Relaxed surfaces of RbFeSe2 (C2/c)

Miller indices refer to the conventional cell with roughly a = 7.4 Å, b = 11.9 Å, c = 5.7 Å, beta = 112.6°. A slab's termination, or an adsorbate's site, needn't be the most stable one. Unless it was free, the lattice is the bulk crystal's, which may come from another functional.

A (010) slab (4 Fe, 4 Rb and 8 Se atoms), relaxed in r2SCAN+rVV10:
16
Lattice="5.6877 0 0 2.8676 6.8057 0 0 0 25.2695" pbc="T T F"
Rb 1.422 0 8.042
Se 4.285 2.067 8.285
Se 7.114 4.739 8.285
Fe 2.856 3.403 9.593
Fe 5.7 3.403 9.621
Se 1.445 2.075 10.949
Se 4.266 4.731 10.949
Rb 4.266 0 11.339
Rb 2.856 3.403 13.931
Se 5.676 1.33 14.321
Se 5.723 5.476 14.321
Fe 1.422 0 15.648
Fe 4.266 0 15.676
Se 2.836 1.336 16.983
Se 2.875 5.47 16.983
Rb 5.7 3.403 17.23

A (010) slab with H added as an adsorbate (4 Fe, 1 H, 4 Rb and 8 Se atoms, net moment 1 μB), relaxed in r2SCAN+rVV10 with the first 8 atoms held:
17
Lattice="5.6877 0 0 -2.8201 6.8057 0 0 0 25.2695" pbc="T T F"
Rb 1.422 0 6.792
Se 4.285 2.067 7.035
Se 1.427 4.739 7.035
Fe 2.856 3.403 8.343
Fe 0.012 3.403 8.371
Se 1.445 2.075 9.699
Se -1.422 4.731 9.699
Rb 4.266 0 10.089
Rb 2.82 3.448 12.62
Se -0.082 1.413 13.045
Se 0.056 5.506 13.202
Fe 1.376 0.128 14.356
Fe 4.179 0.2 14.476
Se 2.786 1.544 15.77
Rb -0.031 3.471 15.992
Se 2.861 5.706 15.994
H 2.866 6.61 17.16

A (010) slab with H added as an adsorbate (4 Fe, 1 H, 4 Rb and 8 Se atoms, net moment 1 μB), relaxed in r2SCAN+rVV10 with the first 8 atoms held:
17
Lattice="5.6877 0 0 -2.8201 6.8057 0 0 0 25.2695" pbc="T T F"
Rb 1.422 0 6.792
Se 4.285 2.067 7.035
Se 1.427 4.739 7.035
Fe 2.856 3.403 8.343
Fe 0.012 3.403 8.371
Se 1.445 2.075 9.699
Se -1.422 4.731 9.699
Rb 4.266 0 10.089
Rb 2.856 3.451 12.598
Se -0.041 1.359 13.056
Se 0.058 5.464 13.239
Fe 1.414 0.159 14.445
Fe 4.224 0.125 14.463
H 2.835 4.298 15.464
Se 2.861 1.549 15.761
Rb 0.01 3.458 16.047
Se 2.897 5.68 16.033

A (010) slab with H added as an adsorbate (4 Fe, 1 H, 4 Rb and 8 Se atoms, net moment 1 μB), relaxed in r2SCAN+rVV10 with the first 8 atoms held:
17
Lattice="5.6877 0 0 -2.8201 6.8057 0 0 0 25.2695" pbc="T T F"
Rb 1.422 0 6.792
Se 4.285 2.067 7.035
Se 1.427 4.739 7.035
Fe 2.856 3.403 8.343
Fe 0.012 3.403 8.371
Se 1.445 2.075 9.699
Se -1.422 4.731 9.699
Rb 4.266 0 10.089
Rb 2.86 3.376 12.662
Se 0.004 1.343 13.13
Se 0.025 5.461 13.071
Fe -1.437 6.733 14.394
Fe 1.45 6.771 14.414
Se 2.877 5.347 15.725
Se 2.772 1.382 15.819
H 3.938 0.263 16.045
Rb -0.021 3.437 15.995

A (010) slab (4 Fe, 4 Rb and 8 Se atoms), relaxed in HSE06+D4 with the first 8 atoms held:
16
Lattice="5.6877 0 0 -2.8201 6.8057 0 0 0 25.2695" pbc="T T F"
Rb 1.422 0 6.792
Se 4.285 2.067 7.035
Se 1.427 4.739 7.035
Fe 2.856 3.403 8.343
Fe 0.012 3.403 8.371
Se 1.445 2.075 9.699
Se -1.422 4.731 9.699
Rb 4.266 0 10.089
Rb 2.856 3.403 12.702
Se -0.013 1.333 13.104
Se 0.037 5.472 13.104
Fe 1.422 0 14.439
Fe 4.266 0 14.471
Se 2.834 1.342 15.787
Se 2.877 5.464 15.787
Rb 0.012 3.403 16.049

A (010) slab with H added as an adsorbate (4 Fe, 1 H, 4 Rb and 8 Se atoms, net moment 1 μB), relaxed in HSE06+D4 with the first 8 atoms held:
17
Lattice="5.6877 0 0 -2.8201 6.8057 0 0 0 25.2695" pbc="T T F"
Rb 1.422 0 6.792
Se 4.285 2.067 7.035
Se 1.427 4.739 7.035
Fe 2.856 3.403 8.343
Fe 0.012 3.403 8.371
Se 1.445 2.075 9.699
Se -1.422 4.731 9.699
Rb 4.266 0 10.089
Rb 2.811 3.442 12.616
Se -0.132 1.429 13.06
Se 0.089 5.471 13.259
Fe 1.358 0.122 14.373
Fe 4.153 0.228 14.526
Se 2.764 1.581 15.819
Rb -0.059 3.485 16.063
Se 2.81 5.707 16.082
H -2.775 6.699 17.159
